Relaxed crystal structures

La3Cr2N6 (I4/mmm), relaxed in PBE:
{"group": "I4/mmm", "cell": {"a": 3.849, "c": 20.044}, "sites": [["La", "2b", 0, 0, 0.5], ["La", "4e", 0, 0, 0.3206], ["Cr", "4e", 0, 0, 0.102], ["N", "8g", 0, 0.5, 0.087], ["N", "4e", 0, 0, 0.1932]]}

La3Cr2N6 (I4/mmm), no spin, relaxed in PBE:
{"group": "I4/mmm", "cell": {"a": 3.848, "c": 20.003}, "sites": [["La", "2b", 0, 0, 0.5], ["La", "4e", 0, 0, 0.3214], ["Cr", "4e", 0, 0, 0.1027], ["N", "8g", 0, 0.5, 0.0872], ["N", "4e", 0, 0, 0.1929]]}

LaYN2 (R-3m), relaxed in PBE:
{"group": "R-3m", "cell": {"a": 3.605, "c": 17.779}, "sites": [["La", "3a", 0, 0, 0], ["Y", "3b", 0, 0, 0.5], ["N", "6c", 0, 0, 0.245]]}

La3Ti2N6 (I4/mmm), relaxed in PBE:
{"group": "I4/mmm", "cell": {"a": 3.967, "c": 20.479}, "sites": [["La", "2b", 0, 0, 0.5], ["La", "4e", 0, 0, 0.3178], ["Ti", "4e", 0, 0, 0.1035], ["N", "8g", 0, 0.5, 0.0836], ["N", "4e", 0, 0, 0.1964]]}

La3TiVN6 (I4mm), no spin, relaxed in PBE:
{"group": "I4mm", "cell": {"a": 3.955, "c": 20.117}, "sites": [["La", "2a", 0, 0, 0.5], ["La", "2a", 0, 0, 0.32], ["La", "2a", 0, 0, 0.6768], ["Ti", "2a", 0, 0, 0.1004], ["V", "2a", 0, 0, 0.8932], ["N", "4b", 0, 0.5, 0.0808], ["N", "4b", 0, 0.5, 0.9098], ["N", "2a", 0, 0, 0.1955], ["N", "2a", 0, 0, 0.8061]]}

LaVN2 (P4/mmm), relaxed in PBE:
{"group": "P4/mmm", "cell": {"a": 3.946, "c": 3.535}, "sites": [["La", "1d", 0.5, 0.5, 0.5], ["V", "1a", 0, 0, 0], ["N", "2f", 0, 0.5, 0]]}

La5V4N10 (I4/mmm), relaxed in PBE:
{"group": "I4/mmm", "cell": {"a": 3.928, "c": 34.191}, "sites": [["La", "2b", 0, 0, 0.5], ["La", "4e", 0, 0, 0.3968], ["La", "4e", 0, 0, 0.2928], ["V", "4e", 0, 0, 0.0479], ["V", "4e", 0, 0, 0.1643], ["N", "8g", 0, 0.5, 0.0522], ["N", "8g", 0, 0.5, 0.1553], ["N", "4e", 0, 0, 0.2167]]}

LaCrN2 (P4/mmm), relaxed in PBE:
{"group": "P4/mmm", "cell": {"a": 3.849, "c": 3.581}, "sites": [["La", "1d", 0.5, 0.5, 0.5], ["Cr", "1a", 0, 0, 0], ["N", "2f", 0, 0.5, 0]]}
